Relaxed structures: amorphous In44Zn31Sn25 oxide

A learned potential made each cell by melting and quenching, and DFT then relaxed it at 0 K.

A cell of the glass, with its volume free (In18O60Sn10Zn13), relaxed in r2SCAN+rVV10:
101
Lattice="10.8671 0 0 0 10.8671 0 0 0 10.8671" pbc="T T T"
O 4.534 2.475 0.061
O 7.773 3.598 0.145
O 9.307 8.482 0.054
O 6.823 0.851 0.174
Zn 7.335 8.056 0.207
O 4.602 5.423 0.298
Zn 3.375 3.992 0.496
O 0.967 9.645 0.499
In 0.298 2.267 0.642
O 5.453 8.274 0.655
Zn 9.911 10.115 0.866
In 4.984 0.672 1.172
Sn 8.08 1.908 1.24
O 2.031 6.573 1.177
Sn 3.986 7.089 1.329
O 1.928 3.384 1.509
O 10.06 5.672 1.789
Zn 9.867 7.588 1.872
O 9.637 2.813 2.069
Zn 1.144 5.232 2.098
O 8.834 0.101 2.271
O 7.986 8.059 2.319
Sn 1.824 10.158 2.268
O 6.478 2.447 2.386
O 3.326 8.776 2.381
O 3.287 0.778 2.463
O 0.764 1.072 2.589
O 5.866 10.567 2.841
Zn 5.747 4.255 2.93
O 0.18 8.876 2.859
O 4.928 6.201 3.015
Sn 2.313 2.492 3.31
Zn 6.882 6.816 3.396
Sn 7.676 9.719 3.439
In 9.48 4.424 3.521
O 7.46 5.01 3.495
Zn 9.896 1.217 3.603
O 4.252 3.085 3.821
O 1.197 4.285 3.77
In 4.361 9.401 4.078
In 5.927 1.503 4.155
O 6.363 8.51 4.421
O 2.103 9.967 4.541
O 7.819 0.529 4.642
O 9.863 2.76 4.769
O 10.036 5.939 4.848
Sn 0.236 9.064 4.824
Zn 4.619 6.313 5.024
O 9.045 9.007 5.042
O 4.675 0.224 5.322
O 2.068 2.079 5.281
O 10.605 0.147 5.36
In 1.158 5.463 5.558
O 3.272 5.147 5.683
O 4.096 8.07 5.743
O 6.142 2.678 5.894
Zn 8.514 6.096 5.923
O 1.036 7.623 5.893
In 4.13 3.379 6.052
O 6.403 6.259 6.056
In 2.825 0.287 6.312
Sn 0.162 2.149 6.287
Sn 8.775 10.68 6.321
In 6.133 8.384 6.569
Zn 7.796 2.98 6.998
O 0.592 3.982 6.956
O 6.911 10.28 7.018
Zn 5.712 0.957 7.06
O 9.222 1.638 7.15
In 2.492 8.098 7.35
O 8.202 7.499 7.411
O 3.966 1.82 7.47
O 8.342 4.732 7.465
O 1.237 0.928 7.553
O 2.234 6.159 7.947
O 3.66 9.746 7.864
Sn 6.936 5.992 8.156
O 9.428 10.073 8.237
O 5.507 4.56 8.446
O 5.32 7.359 8.369
O 6.851 1.834 8.457
O 0.843 8.73 8.689
In 0.909 4.741 8.856
In 9.631 7.958 8.856
In 3.902 5.785 9.136
In 0.445 10.712 9.191
In 7.836 0.19 9.311
In 3.219 1.719 9.388
O 2.751 3.906 9.449
O 6.785 9.301 9.54
Sn 4.783 9.042 9.636
O 10.734 6.384 9.741
In 6.154 3.18 9.87
O 7.725 6.358 9.997
O 10.573 3.68 10.143
O 3.289 7.724 10.096
O 1.517 1.183 10.304
O 4.096 10.772 10.331
Zn 1.318 7.778 10.514
O 9.551 0.884 10.635
In 9.229 5.118 10.761

A cell of the glass, with its volume free (In18O60Sn10Zn13), relaxed in r2SCAN+rVV10:
101
Lattice="10.9263 0 0 0 10.9263 0 0 0 10.9263" pbc="T T T"
Zn 1.196 3.38 0.127
O 7.679 9.072 0.076
O 5.4 7.282 0.2
In 0.365 10.554 0.214
O 8.15 2.927 0.302
O 5.004 10.097 0.298
Zn 8.964 4.868 0.57
In 1.078 7.165 0.94
Sn 6.149 2.717 0.955
O 2.292 0.114 1.065
O 9.608 0.143 1.31
Zn 6.821 10.411 1.336
Zn 5.925 5.707 1.47
Zn 7.819 7.848 1.609
In 4.23 8.573 1.562
O 0.407 8.97 1.586
O 4.213 2.095 1.708
O 7.85 5.987 1.728
O 0.766 2.567 1.815
In 9.386 2.031 2.04
O 7.006 1.201 2.081
O 9.563 4.047 2.506
O 4.219 5.716 2.518
O 6.222 8.81 2.452
O 6.365 3.877 2.609
O 1.087 6.022 2.627
In 2.261 1.256 2.837
In 10.173 9.921 3.052
O 8.795 8.412 3.208
In 0.715 4.083 3.348
In 4.395 3.751 3.44
O 3.438 8.473 3.442
O 0.587 0.38 3.74
In 8.025 4.952 3.678
O 8.969 0.963 3.983
O 2.551 3.015 4.002
In 1.898 7.179 4.134
In 6.878 1.227 4.238
Zn 4.761 6.434 4.22
O 6.694 6.576 4.252
Sn 7.065 8.536 4.337
O 3.123 0.211 4.656
O 0.437 8.577 4.679
O 6.103 10.305 4.703
O 5.241 2.309 4.835
O 10.76 3.079 4.987
O 9.421 5.68 5.078
Zn 9.824 7.513 5.103
O 7.785 3.264 5.155
O 1.287 5.491 5.297
In 4.158 9.432 5.332
O 4.847 4.822 5.477
In 1.233 10.384 5.463
Zn 3.526 1.824 5.698
O 3.486 7.165 5.666
O 8.531 8.775 5.748
Sn 9.474 1.735 5.834
O 5.828 8.387 6.163
Sn 10.677 4.602 6.318
Sn 6.208 3.583 6.374
O 7.762 0.873 6.508
O 10.771 0.372 6.752
Zn 2.369 6.028 6.886
O 2.587 9.593 6.874
In 5.111 6.647 7.042
O 2.152 1.902 7.106
In 7.386 9.795 7.066
O 4.822 2.497 7.4
O 9.812 3.062 7.359
O 6.677 5.345 7.403
O 10.113 6.08 7.625
O 1.305 4.498 7.824
Zn 8.257 6.314 7.869
Sn 1.149 0.732 8.349
In 3.118 3.379 8.283
O 3.963 5.306 8.307
O 7.261 2.987 8.397
O 1.752 7.133 8.381
Zn 6.119 1.413 8.494
O 7.51 8.093 8.506
O 6.157 10.447 8.561
O 4.455 8.019 8.698
Sn 2.566 8.903 8.835
Sn 0.437 5.765 9.211
O 0.724 9.794 9.185
O 3.047 10.892 9.195
In 9.188 2.757 9.323
Zn 6.629 4.589 9.373
O 10.792 1.373 9.754
O 8.129 5.728 9.834
Sn 5.996 8.852 9.784
O 2.579 2.458 10.047
Zn 8.74 7.647 10.046
O 10.472 4.203 10.25
In 3.831 6.122 10.246
O 5.508 1.666 10.316
O 10.503 7.106 10.437
O 1.899 5.368 10.703
Sn 3.736 0.931 10.87
O 5.402 4.469 10.868
O 2.781 8.045 10.908

A cell of the glass, with its volume free (In18O62Sn11Zn13), relaxed in r2SCAN+rVV10:
104
Lattice="11.0675 0 0 0 11.0675 0 0 0 11.0675" pbc="T T T"
O 9.625 8.234 0.021
O 1.249 7.884 0.063
O 3.335 0.631 0.312
Sn 11.054 9.467 0.747
In 4.993 7.012 0.82
O 7.852 10.314 0.795
O 6.334 1.441 0.899
O 0.016 3.13 1.034
Zn 7.981 8.333 0.976
O 10.372 0.338 1.099
In 1.268 1.214 1.118
Zn 3.649 9.96 1.103
O 8.356 4.839 1.459
O 2.792 5.385 1.471
Sn 4.439 1.931 1.597
Sn 1.641 7.008 1.815
O 3.527 8.129 1.823
O 1.633 10.267 1.786
In 7.707 0.683 2.372
O 2.497 2.318 2.431
Sn 9.829 3.921 2.45
O 0.136 5.659 2.435
O 4.548 0.126 2.537
O 0.099 8.324 2.486
O 5.233 3.478 2.561
Zn 1.723 4.19 2.624
Zn 7.531 5.923 2.79
O 5.593 6.332 2.773
O 8.256 7.775 2.865
O 8.687 2.383 3.036
O 2.162 7.378 3.745
In 4.372 8.153 3.746
O 8.87 10.536 3.734
O 0.268 3.322 3.801
Sn 4.732 4.801 3.882
In 10.087 6.94 3.877
In 1.308 9.526 3.909
O 9.007 4.889 4.098
O 6.018 9.348 4.145
O 6.629 1.113 4.173
O 2.78 4.579 4.389
Sn 4.923 0.151 4.504
O 0.689 0.385 4.579
In 1.904 2.124 4.618
Sn 7.912 8.965 4.603
O 3.343 9.861 4.617
In 7.599 2.847 4.832
O 10.535 8.906 4.978
O 3.897 1.831 5.078
O 4.41 6.579 5.113
O 5.954 4.143 5.311
Sn 9.911 0.085 5.391
O 8.432 7.242 5.415
Sn 2.308 6.34 5.457
In 10.495 4.027 5.643
O 0.275 6.074 5.604
O 9.378 2.004 5.918
O 2.016 8.286 6.125
O 8.192 10.191 6.326
O 1.131 3.004 6.415
Zn 5.025 2.744 6.463
O 5.069 10.776 6.484
In 0.056 8.049 6.801
O 6.893 2.168 6.93
In 3.341 9.691 6.936
O 8.946 4.453 6.989
Zn 5.022 6.382 6.954
Zn 8.258 6.291 7.102
O 10.73 10.476 7.149
O 3.12 5.691 7.189
In 6.661 0.151 7.679
In 2.303 3.92 7.783
Sn 8.531 2.756 8.022
O 3.992 2.868 8.045
O 6.572 6.381 7.964
O 4.306 8.148 7.957
O 9.497 7.623 8.097
O 2.486 0.065 8.168
O 1.102 7.326 8.445
In 9.106 9.661 8.401
In 0.535 0.666 8.573
O 10.477 2.583 8.621
O 8.503 0.814 8.871
Zn 2.888 7.09 8.898
O 7.129 9.561 8.981
In 5.963 7.869 9.29
O 5.619 0.841 9.386
In 3.588 1.364 9.446
O 7.637 3.575 9.633
O 1.731 4.665 9.643
In 10.744 7.013 9.838
O 10.687 10.267 9.82
O 1.406 1.914 10.102
O 9.957 5.15 10.116
O 4.2 6.322 10.104
Sn 0.136 3.603 10.18
Zn 6.225 2.554 10.319
Zn 9.098 0.327 10.689
Zn 8.014 5.204 10.662
Zn 3.393 4.671 10.78
Zn 6.218 10.651 10.79
O 4.349 3.038 10.889
O 6.971 6.891 11.034
O 5.146 9.035 11.01

A cell of the glass, with its volume free (In18O60Sn10Zn13), relaxed in r2SCAN+rVV10:
101
Lattice="10.8429 0 0 0 10.8429 0 0 0 10.8429" pbc="T T T"
Sn 5.445 0.718 0.145
In 2.26 4.649 0.11
O 0.485 0.83 0.177
O 8.215 5.139 0.284
O 6.295 7.294 0.529
O 2.853 7.786 0.553
O 5.975 2.597 0.875
O 3.402 0.453 0.952
O 0.176 4.405 1.044
O 8.93 2.362 1.062
Zn 3.832 9.346 1.225
In 4.435 6.491 1.29
O 9.226 10.414 1.406
Zn 1.105 7.957 1.475
O 9.506 7.205 1.629
Sn 7.622 6.383 1.759
O 3.454 4.491 1.905
O 6.148 10.825 1.914
In 0.247 0.751 2.233
In 7.917 0.948 2.468
Zn 3.161 1.342 2.637
O 5.908 5.537 2.582
O 0.564 9.538 2.568
In 5.493 3.527 2.691
In 9.487 3.606 2.667
O 4.463 8.178 2.688
O 1.357 6.643 2.839
O 1.539 2.341 2.965
In 9.229 8.878 2.973
In 1.838 4.553 3.189
O 7.347 7.79 3.273
O 8.495 5.364 3.358
Zn 6.066 9.356 3.391
O 9.869 1.652 3.626
O 7.371 2.682 3.583
Zn 10.392 6.351 3.611
O 4.54 2.086 3.774
O 8.11 10.32 3.955
O 2.797 10.776 3.959
O 10.817 4.432 4.053
Zn 3.856 7.038 4.11
In 1.413 9.223 4.42
In 6.922 6.178 4.739
O 10.338 8.014 4.698
O 3.03 5.349 4.751
Zn 0.886 1.851 4.917
O 5.371 10.03 5.095
O 5.932 4.304 5.229
Sn 4.067 0.751 5.333
O 2.809 8.111 5.42
Zn 9.3 10.7 5.429
Zn 4.051 3.868 5.546
O 0.445 10.784 5.547
Sn 7.114 2.662 5.584
O 5.271 7.121 5.575
O 2.785 2.324 5.81
Zn 10.14 4.399 5.85
O 8.274 6.402 6.31
O 5.477 1.853 6.449
O 8.243 1.205 6.516
O 0.164 2.824 6.54
O 0.254 5.919 6.464
In 2.234 6.412 6.539
O 8.413 3.846 6.558
Sn 4.636 8.76 6.563
Sn 9.899 7.555 6.811
O 8.984 9.306 6.817
O 3.437 10.393 6.869
O 3.273 4.626 7.388
In 1.381 10.251 7.404
O 0.87 8.234 7.538
In 1.906 3.087 7.657
Zn 9.655 2.112 7.768
O 6.053 9.316 7.916
Sn 7.999 5.233 8.035
O 3.651 7.395 7.962
In 7.795 10.55 8.035
O 1.426 1.228 8.252
Zn 5.527 2.137 8.328
In 4.785 5.54 8.503
O 6.404 3.984 8.613
O 6.53 6.633 8.575
O 9.368 6.532 8.68
O 9.694 0.392 8.814
O 9.255 3.493 9.159
In 2.019 7.863 9.441
O 2.147 9.905 9.42
O 6.874 1.19 9.512
O 4.19 1.598 9.577
O 1.212 5.948 9.723
Sn 6.399 8.337 9.684
O 8.141 9.255 9.788
O 1.711 2.987 9.915
Sn 2.321 0.942 10.033
In 7.561 3.177 10.445
O 4.123 5.388 10.386
Sn 9.921 10.073 10.404
O 5.077 9.614 10.503
Zn 10.583 2.86 10.603
In 10.145 6.136 10.618
O 0.118 8.374 10.58
